Relaxed structures: R-3m GeSb2Te4(0001) on I-42d AgGaTe2(101)

8 cells of GeSb2Te4(0001) on 3 of AgGaTe2(101), with [10-10] along [11-1]; the film is strained by +2.8% and −0.1% in the plane and −1.5% along its normal. The learned potential PET-MAD placed the film on the substrate, for up to three pairs of terminations. DFT then relaxed up to 6 Å on each side of the interface, with the rest of the substrate held and the rest of the film rigid, and the same atoms of each slab alone.

The interface (24 Ag, 24 Ga, 16 Ge, 32 Sb and 112 Te atoms), relaxed in r2SCAN+rVV10:
208
Lattice="-3.1598 6.8112 0 -15.799 -6.8112 0 0 0 61.44" pbc="T T F"
Te -14.139 -5.548 6.75
Te -10.979 1.263 6.75
Te -4.66 1.263 6.75
Te -14.206 -1.323 7.691
Te -7.886 -1.323 7.691
Te -4.727 5.488 7.691
Ga -13.032 -3.6 7.961
Ga -9.872 3.211 7.961
Ga -3.552 3.211 7.961
Ga -15.827 -6.21 8.618
Ga -12.667 0.601 8.618
Ga -6.348 0.601 8.618
Te -10.935 -4.075 9.382
Te -7.775 2.736 9.382
Te -1.456 2.736 9.382
Ag -15.658 -1.855 9.998
Ag -9.338 -1.854 9.998
Ag -6.178 4.957 9.998
Te -17.527 0.058 10.758
Te -11.207 0.058 10.758
Te -4.888 0.058 10.758
Ag -12.67 -4.686 11.462
Ag -9.51 2.125 11.462
Ag -3.191 2.126 11.462
Te -14.219 -2.536 12.276
Te -7.9 -2.535 12.276
Te -4.74 4.276 12.276
Ga -12.639 -0.518 12.877
Ga -6.32 -0.518 12.877
Ga -3.16 6.293 12.877
Te -14.107 1.551 13.577
Te -7.788 1.551 13.577
Te -1.468 1.551 13.577
Ga -15.799 -3.191 14.277
Ga -9.479 -3.191 14.277
Ga -6.32 3.62 14.277
Te -17.379 -1.173 14.877
Te -11.059 -1.174 14.877
Te -4.74 -1.173 14.877
Ag -15.799 0.948 15.676
Ag -9.479 0.948 15.676
Ag -3.16 0.948 15.676
Te -14.331 -3.794 16.376
Te -11.171 3.017 16.376
Te -4.852 3.017 16.376
Ag -12.639 -1.725 17.076
Ag -6.32 -1.725 17.076
Ag -3.16 5.086 17.076
Te -14.219 0.396 17.875
Te -7.899 0.396 17.875
Te -1.58 0.396 17.875
Ga -15.799 -4.398 18.475
Ga -12.639 2.414 18.475
Ga -6.32 2.414 18.475
Te -17.267 -2.328 19.175
Te -10.947 -2.328 19.175
Te -7.788 4.483 19.175
Ga -15.799 -0.259 19.875
Ga -9.479 -0.259 19.875
Ga -3.16 -0.259 19.875
Te -14.219 -5.053 20.476
Te -11.059 1.758 20.476
Te -4.74 1.758 20.476
Ag -12.639 -2.932 21.275
Ag -9.479 3.88 21.275
Ag -3.16 3.879 21.275
Te -14.331 -0.863 21.974
Te -8.011 -0.863 21.974
Te -4.852 5.949 21.974
Ag -15.799 -5.604 22.674
Ag -12.639 1.207 22.674
Ag -6.32 1.207 22.674
Te -10.991 -3.423 23.414
Te -17.354 -3.446 23.467
Te -7.863 3.342 23.453
Ga -15.792 -1.433 24.094
Ga -9.446 -1.431 24.124
Ga -6.278 5.321 24.123
Te -4.588 0.623 24.733
Te -17.199 0.7 24.731
Te -10.941 0.654 24.751
Ga -12.537 -4.02 25.411
Ga -9.425 2.711 25.452
Ga -3.074 2.656 25.48
Te -14.141 -1.998 26.065
Te -7.78 -2.022 26.09
Te -4.66 4.696 26.137
Ag -0.222 0.402 26.514
Ag -12.953 0.543 26.577
Ag -6.577 0.547 26.559
Ag -15.734 -3.469 27.619
Te -11.625 -4.64 27.712
Te -2.136 1.844 27.73
Te -8.607 1.872 27.748
Ag -6.397 3.377 27.713
Ag -9.21 -3.502 27.826
Te -12.073 -1.814 30.541
Te -4.288 1.607 30.541
Te -11.666 2.464 30.506
Te -7.619 4.193 30.519
Te -3.759 5.859 30.516
Te -15.893 -3.495 30.581
Te -8.074 -0.2 30.572
Te -15.636 0.603 30.647
Sb -10.997 -4.116 32.2
Sb -7.032 -2.391 32.239
Sb -3.092 -0.666 32.213
Sb -10.568 0.108 32.232
Sb -6.648 1.864 32.238
Sb -2.737 3.595 32.202
Sb -14.931 -5.833 32.281
Sb -14.498 -1.559 32.299
Te -13.426 -3.827 34.249
Te -9.498 -2.078 34.168
Te -17.034 -1.255 34.23
Te -5.556 -0.377 34.212
Te -13.034 0.495 34.234
Te -5.154 3.894 34.178
Te -1.615 1.355 34.25
Te -9.141 2.163 34.268
Ge -15.933 -3.489 35.889
Ge -11.984 -1.786 35.889
Ge -8.034 -0.083 35.889
Ge -15.538 0.768 35.889
Ge -4.084 1.62 35.889
Ge -11.589 2.471 35.889
Ge -7.639 4.174 35.889
Ge -3.689 5.877 35.889
Te -14.87 -5.759 37.558
Te -10.92 -4.056 37.558
Te -6.97 -2.353 37.558
Te -14.475 -1.502 37.558
Te -3.02 -0.651 37.558
Te -10.525 0.201 37.558
Te -6.575 1.903 37.558
Te -2.625 3.606 37.558
Sb -13.42 -3.762 39.542
Sb -9.47 -2.059 39.542
Sb -16.974 -1.208 39.542
Sb -5.52 -0.356 39.542
Sb -13.024 0.495 39.542
Sb -1.57 1.346 39.542
Sb -9.075 2.198 39.542
Sb -5.125 3.901 39.542
Te -15.909 -3.475 41.211
Te -11.959 -1.772 41.211
Te -8.01 -0.069 41.211
Te -15.514 0.782 41.211
Te -4.06 1.634 41.211
Te -11.564 2.485 41.211
Te -7.615 4.188 41.211
Te -3.665 5.891 41.211
Te -14.893 -5.785 44.108
Te -10.943 -4.082 44.108
Te -6.993 -2.38 44.108
Te -14.498 -1.528 44.108
Te -3.044 -0.677 44.108
Te -10.548 0.175 44.108
Te -6.598 1.877 44.108
Te -2.649 3.58 44.108
Sb -13.442 -3.785 45.781
Sb -9.492 -2.082 45.781
Sb -16.996 -1.23 45.781
Sb -5.542 -0.379 45.781
Sb -13.047 0.472 45.781
Sb -1.592 1.324 45.781
Sb -9.097 2.175 45.781
Sb -5.147 3.878 45.781
Te -15.933 -3.502 47.767
Te -11.983 -1.799 47.767
Te -8.034 -0.096 47.767
Te -15.538 0.755 47.767
Te -4.084 1.607 47.767
Te -11.588 2.458 47.767
Te -7.639 4.161 47.767
Te -3.689 5.864 47.767
Ge -14.88 -5.759 49.437
Ge -10.93 -4.056 49.437
Ge -6.981 -2.354 49.437
Ge -14.485 -1.502 49.437
Ge -3.031 -0.651 49.437
Ge -10.535 0.201 49.437
Ge -6.586 1.903 49.437
Ge -2.636 3.606 49.437
Te -13.401 -3.756 51.071
Te -9.451 -2.054 51.071
Te -16.956 -1.202 51.071
Te -5.502 -0.351 51.071
Te -13.006 0.501 51.071
Te -1.552 1.352 51.071
Te -9.056 2.203 51.071
Te -5.107 3.906 51.071
Sb -15.883 -3.45 53.058
Sb -11.933 -1.747 53.058
Sb -7.983 -0.044 53.058
Sb -15.488 0.807 53.058
Sb -4.034 1.659 53.058
Sb -11.538 2.51 53.058
Sb -7.588 4.213 53.058
Sb -3.639 5.916 53.058
Te -14.812 -5.712 54.728
Te -10.862 -4.01 54.728
Te -6.913 -2.307 54.728
Te -14.417 -1.455 54.728
Te -2.963 -0.604 54.728
Te -10.467 0.247 54.728
Te -6.518 1.95 54.728
Te -2.568 3.653 54.728

The strained slab of R-3m GeSb2Te4(0001) alone (16 Ge, 32 Sb and 64 Te atoms), relaxed in r2SCAN+rVV10:
112
Lattice="-3.1598 6.8112 0 -15.799 -6.8112 0 0 0 38.4" pbc="T T F"
Te -16.016 -3.526 7.118
Te -12.065 -1.822 7.118
Te -8.115 -0.119 7.117
Te -15.621 0.732 7.119
Te -4.166 1.583 7.117
Te -11.67 2.435 7.119
Te -7.72 4.138 7.117
Te -3.771 5.84 7.117
Sb -14.944 -5.79 8.786
Sb -10.994 -4.086 8.786
Sb -7.044 -2.383 8.786
Sb -14.549 -1.533 8.786
Sb -3.094 -0.681 8.786
Sb -10.598 0.17 8.786
Sb -6.648 1.873 8.786
Sb -2.7 3.575 8.786
Te -13.473 -3.782 10.769
Te -9.523 -2.079 10.769
Te -17.028 -1.228 10.769
Te -5.574 -0.376 10.77
Te -13.078 0.475 10.769
Te -1.624 1.327 10.769
Te -9.128 2.178 10.769
Te -5.178 3.881 10.769
Ge -15.953 -3.48 12.431
Ge -12.003 -1.777 12.431
Ge -8.053 -0.074 12.431
Ge -15.558 0.777 12.431
Ge -4.103 1.629 12.431
Ge -11.608 2.48 12.431
Ge -7.658 4.183 12.431
Ge -3.708 5.886 12.431
Te -14.889 -5.75 14.099
Te -10.939 -4.047 14.099
Te -6.989 -2.344 14.099
Te -14.494 -1.493 14.099
Te -3.039 -0.642 14.099
Te -10.544 0.21 14.099
Te -6.594 1.913 14.099
Te -2.644 3.615 14.099
Sb -13.439 -3.753 16.084
Sb -9.489 -2.05 16.084
Sb -16.994 -1.199 16.084
Sb -5.539 -0.347 16.084
Sb -13.044 0.504 16.084
Sb -1.589 1.355 16.084
Sb -9.094 2.207 16.084
Sb -5.144 3.91 16.084
Te -15.928 -3.466 17.752
Te -11.979 -1.763 17.752
Te -8.029 -0.06 17.752
Te -15.533 0.791 17.752
Te -4.079 1.643 17.752
Te -11.584 2.494 17.752
Te -7.634 4.197 17.752
Te -3.684 5.9 17.752
Te -14.912 -5.776 20.649
Te -10.962 -4.073 20.649
Te -7.013 -2.37 20.649
Te -14.517 -1.519 20.649
Te -3.063 -0.668 20.649
Te -10.567 0.184 20.649
Te -6.618 1.886 20.649
Te -2.668 3.589 20.649
Sb -13.461 -3.776 22.323
Sb -9.511 -2.073 22.323
Sb -17.015 -1.221 22.323
Sb -5.561 -0.37 22.323
Sb -13.066 0.481 22.323
Sb -1.612 1.333 22.323
Sb -9.116 2.184 22.323
Sb -5.166 3.887 22.323
Te -15.952 -3.492 24.308
Te -12.002 -1.79 24.308
Te -8.053 -0.087 24.308
Te -15.557 0.765 24.308
Te -4.103 1.616 24.308
Te -11.608 2.467 24.308
Te -7.658 4.17 24.308
Te -3.708 5.873 24.308
Ge -14.899 -5.75 25.979
Ge -10.95 -4.047 25.979
Ge -7 -2.345 25.979
Ge -14.504 -1.493 25.979
Ge -3.05 -0.642 25.979
Ge -10.555 0.21 25.979
Ge -6.605 1.912 25.979
Ge -2.655 3.615 25.979
Te -13.421 -3.747 27.613
Te -9.471 -2.045 27.613
Te -16.975 -1.193 27.613
Te -5.521 -0.342 27.613
Te -13.026 0.51 27.613
Te -1.571 1.361 27.613
Te -9.076 2.213 27.613
Te -5.126 3.915 27.613
Sb -15.902 -3.441 29.599
Sb -11.952 -1.738 29.599
Sb -8.002 -0.035 29.599
Sb -15.507 0.817 29.599
Sb -4.053 1.668 29.599
Sb -11.557 2.519 29.599
Sb -7.607 4.222 29.599
Sb -3.658 5.925 29.599
Te -14.831 -5.703 31.269
Te -10.882 -4 31.269
Te -6.932 -2.298 31.269
Te -14.436 -1.446 31.269
Te -2.982 -0.595 31.269
Te -10.487 0.256 31.269
Te -6.537 1.959 31.269
Te -2.587 3.662 31.269

The interface (24 Ag, 24 Ga, 16 Ge, 32 Sb and 112 Te atoms), relaxed in r2SCAN+rVV10:
208
Lattice="-3.1598 6.8112 0 -15.799 -6.8112 0 0 0 61.44" pbc="T T F"
Te -11.688 -2.787 6.578
Te -8.528 4.024 6.578
Te -2.209 4.024 6.578
Ag -15.964 -4.25 7.302
Ag -12.804 2.561 7.302
Ag -6.484 2.561 7.302
Ag -16.153 -1.406 8.007
Ag -9.834 -1.406 8.007
Ag -3.514 -1.406 8.007
Te -14.064 -5.615 8.489
Te -10.905 1.196 8.489
Te -4.585 1.196 8.489
Ga -12.554 -3.451 8.938
Ga -9.394 3.36 8.938
Ga -3.075 3.361 8.938
Te -14.069 -1.418 9.754
Te -7.75 -1.418 9.754
Te -4.59 5.393 9.754
Ga -15.785 -6.113 10.431
Ga -12.625 0.698 10.431
Ga -6.306 0.698 10.431
Te -11.052 -4.105 11.019
Te -7.892 2.707 11.019
Te -1.572 2.707 11.019
Ag -15.799 -1.984 11.836
Ag -9.479 -1.984 11.836
Ag -6.32 4.827 11.836
Te -17.491 0.085 12.536
Te -11.171 0.085 12.536
Te -4.852 0.085 12.536
Ag -12.639 -4.657 13.236
Ag -9.479 2.155 13.236
Ag -3.16 2.155 13.236
Te -14.219 -2.536 14.035
Te -7.9 -2.535 14.035
Te -4.74 4.276 14.035
Ga -12.639 -0.518 14.635
Ga -6.32 -0.518 14.635
Ga -3.16 6.293 14.635
Te -14.107 1.551 15.335
Te -7.788 1.551 15.335
Te -1.468 1.551 15.335
Ga -15.799 -3.191 16.035
Ga -9.479 -3.191 16.035
Ga -6.32 3.62 16.035
Te -17.379 -1.173 16.636
Te -11.059 -1.174 16.636
Te -4.74 -1.173 16.636
Ag -15.799 0.948 17.435
Ag -9.479 0.948 17.435
Ag -3.16 0.948 17.435
Te -14.331 -3.794 18.134
Te -11.171 3.017 18.134
Te -4.852 3.017 18.134
Ag -12.639 -1.725 18.834
Ag -6.32 -1.725 18.834
Ag -3.16 5.086 18.834
Te -14.219 0.396 19.633
Te -7.899 0.396 19.633
Te -1.58 0.396 19.633
Ga -15.799 -4.398 20.234
Ga -12.639 2.414 20.234
Ga -6.32 2.414 20.234
Te -17.267 -2.328 20.934
Te -10.947 -2.328 20.934
Te -7.788 4.483 20.934
Ga -15.799 -0.259 21.633
Ga -9.479 -0.259 21.633
Ga -3.16 -0.259 21.633
Te -14.219 -5.053 22.234
Te -11.059 1.758 22.234
Te -4.74 1.758 22.234
Ag -12.648 -2.91 23.079
Ag -9.493 3.898 23.061
Ag -3.157 3.892 23.081
Te -8.053 -0.852 23.737
Te -14.378 -0.84 23.747
Te -4.881 5.969 23.743
Ag -15.62 -5.763 24.527
Ag -12.448 1.024 24.526
Ag -6.129 1.005 24.514
Te -10.917 -3.58 25.141
Te -7.762 3.21 25.106
Te -17.231 -3.55 25.165
Ga -6.365 5.357 25.837
Ga -15.841 -1.374 25.883
Ga -9.519 -1.42 25.854
Ga -13.02 -3.992 26.547
Ga -3.544 2.73 26.527
Ga -9.864 2.76 26.499
Te -17.363 0.548 26.847
Te -11.029 0.492 26.834
Te -4.721 0.457 26.811
Te -7.782 -2.069 27.67
Te -14.023 -1.931 27.655
Te -4.674 4.682 27.689
Te -15.486 -3.51 30.748
Te -11.472 -1.764 30.696
Te -7.552 -0.001 30.732
Te -15.056 0.804 30.699
Te -3.577 1.673 30.702
Te -11.088 2.454 30.727
Te -7.204 4.221 30.688
Te -3.145 5.931 30.764
Sb -14.367 -5.725 32.429
Sb -10.424 -4.026 32.391
Sb -6.469 -2.318 32.382
Sb -13.968 -1.476 32.373
Sb -2.527 -0.605 32.381
Sb -10.033 0.239 32.406
Sb -6.092 1.965 32.387
Sb -2.12 3.625 32.423
Te -12.884 -3.701 34.386
Te -8.958 -2.031 34.401
Te -16.437 -1.172 34.391
Te -5.009 -0.299 34.357
Te -12.518 0.529 34.374
Te -1.056 1.373 34.38
Te -8.553 2.247 34.363
Te -4.621 3.96 34.393
Ge -15.379 -3.42 36.046
Ge -11.429 -1.717 36.046
Ge -7.479 -0.014 36.046
Ge -14.984 0.837 36.046
Ge -3.53 1.689 36.046
Ge -11.034 2.54 36.046
Ge -7.085 4.243 36.046
Ge -3.135 5.946 36.046
Te -14.315 -5.69 37.714
Te -10.365 -3.987 37.714
Te -6.416 -2.284 37.714
Te -13.92 -1.433 37.714
Te -2.466 -0.581 37.714
Te -9.97 0.27 37.714
Te -6.021 1.973 37.714
Te -2.071 3.676 37.714
Sb -12.865 -3.693 39.699
Sb -8.915 -1.99 39.699
Sb -16.42 -1.138 39.699
Sb -4.965 -0.287 39.699
Sb -12.47 0.564 39.699
Sb -1.016 1.416 39.699
Sb -8.52 2.267 39.699
Sb -4.571 3.97 39.699
Te -15.355 -3.405 41.367
Te -11.405 -1.703 41.367
Te -7.455 0 41.367
Te -14.96 0.852 41.367
Te -3.505 1.703 41.367
Te -11.01 2.554 41.367
Te -7.06 4.257 41.367
Te -3.11 5.96 41.367
Te -14.338 -5.716 44.264
Te -10.389 -4.013 44.264
Te -6.439 -2.31 44.264
Te -13.943 -1.459 44.264
Te -2.489 -0.607 44.264
Te -9.994 0.244 44.264
Te -6.044 1.947 44.264
Te -2.094 3.65 44.264
Sb -12.887 -3.715 45.938
Sb -8.937 -2.013 45.938
Sb -16.442 -1.161 45.938
Sb -4.988 -0.31 45.938
Sb -12.492 0.542 45.938
Sb -1.038 1.393 45.938
Sb -8.542 2.244 45.938
Sb -4.593 3.947 45.938
Te -15.379 -3.432 47.923
Te -11.429 -1.729 47.923
Te -7.479 -0.027 47.923
Te -14.984 0.825 47.923
Te -3.529 1.676 47.923
Te -11.034 2.528 47.923
Te -7.084 4.23 47.923
Te -3.134 5.933 47.923
Ge -14.326 -5.69 49.594
Ge -10.376 -3.987 49.594
Ge -6.426 -2.284 49.594
Ge -13.931 -1.433 49.594
Ge -2.476 -0.582 49.594
Ge -9.981 0.27 49.594
Ge -6.031 1.973 49.594
Ge -2.082 3.675 49.594
Te -12.847 -3.687 51.228
Te -8.897 -1.984 51.228
Te -16.402 -1.133 51.228
Te -4.947 -0.281 51.228
Te -12.452 0.57 51.228
Te -0.998 1.421 51.228
Te -8.502 2.273 51.228
Te -4.552 3.976 51.228
Sb -15.328 -3.38 53.215
Sb -11.379 -1.677 53.215
Sb -7.429 0.025 53.215
Sb -14.933 0.877 53.215
Sb -3.479 1.728 53.215
Sb -10.984 2.58 53.215
Sb -7.034 4.282 53.215
Sb -3.084 5.985 53.215
Te -14.258 -5.643 54.884
Te -10.308 -3.94 54.884
Te -6.358 -2.237 54.884
Te -13.863 -1.386 54.884
Te -2.408 -0.535 54.884
Te -9.913 0.317 54.884
Te -5.963 2.02 54.884
Te -2.014 3.722 54.884
